Relaxed structures: P4/mmm TiAl(110) on F-43m ZnSe(100)

2 cells of TiAl(110) on 2 of ZnSe(100), with [1-11] along [001]; the film is strained by +0.6% and −1.7% in the plane and +0.7% along its normal. The learned potential PET-MAD placed the film on the substrate, for up to three pairs of terminations. DFT then relaxed up to 6 Å on each side of the interface, with the rest of the substrate held and the rest of the film rigid, and the same atoms of each slab alone.

The strained slab of P4/mmm TiAl(110) alone (12 Al and 12 Ti atoms), relaxed in r2SCAN+rVV10:
24
Lattice="3.9914 3.9914 0 -3.9914 3.9914 0 0 0 23.04" pbc="T T F"
Al -1.974 3.993 6.549
Al 2.018 3.992 6.549
Ti 0.021 1.997 6.574
Ti 0.022 5.988 6.574
Al -3.968 3.993 8.496
Al 0.023 3.993 8.495
Ti -1.972 1.997 8.555
Ti -1.972 5.989 8.555
Ti 0.025 1.997 10.538
Al -1.971 3.993 10.522
Al 2.02 3.993 10.522
Ti 0.025 5.989 10.538
Ti -1.971 1.998 12.504
Al -3.966 3.992 12.507
Al 0.025 3.992 12.507
Ti -1.971 5.989 12.504
Ti 0.025 1.995 14.484
Al -1.971 3.992 14.523
Al 2.021 3.992 14.523
Ti 0.025 5.987 14.484
Ti -1.974 1.993 16.471
Al -3.968 3.988 16.467
Al 0.024 3.988 16.467
Ti -1.973 5.984 16.471

The interface (12 Al, 14 Se, 12 Ti and 14 Zn atoms), relaxed in r2SCAN+rVV10:
52
Lattice="3.9914 3.9914 0 -3.9914 3.9914 0 0 0 44.8" pbc="T T F"
Se -0.01 1.993 6.959
Zn -0.003 0.492 8.685
Zn 0 3.499 8.681
Se -1.997 3.993 10.002
Se 1.991 3.994 10.005
Zn -1.974 5.989 11.432
Zn 1.976 5.99 11.434
Se 0 1.996 12.839
Se 0 5.987 12.839
Zn 0 0 14.25
Zn 0 3.991 14.25
Se -1.996 3.991 15.661
Se 1.996 3.991 15.661
Zn -1.996 1.996 17.072
Zn 1.996 1.996 17.072
Se 0 1.996 18.483
Se 0 5.987 18.483
Zn 0 0 19.895
Zn 0 3.991 19.895
Se -1.996 3.987 21.261
Se 1.996 3.998 21.34
Zn -1.997 2.063 22.723
Zn -1.997 5.923 22.702
Se 0.011 2.003 24.127
Se -0.014 5.996 24.128
Zn 0.665 4.008 25.53
Zn 3.328 4.008 25.535
Se -1.99 3.904 26.349
Ti 2.004 2.12 27.8
Ti 2.003 5.656 27.773
Al -3.897 3.9 28.045
Al -0.08 3.899 28.045
Ti 0.008 1.905 29.895
Al -1.987 3.903 29.919
Al 2.004 3.904 29.913
Ti 0.009 5.896 29.895
Al -0.009 3.903 31.9
Ti -1.987 5.926 31.936
Ti 2.005 5.871 31.935
Al 0.027 7.894 31.9
Ti 0.009 1.908 33.901
Al -1.986 3.902 33.903
Al 2.006 3.902 33.903
Ti 0.009 5.899 33.901
Al 0.01 3.902 35.92
Ti -1.987 5.897 35.88
Ti 2.005 5.897 35.88
Al 0.009 7.893 35.92
Ti 0.007 1.903 37.867
Al -1.988 3.898 37.863
Al 2.004 3.898 37.863
Ti 0.007 5.894 37.867
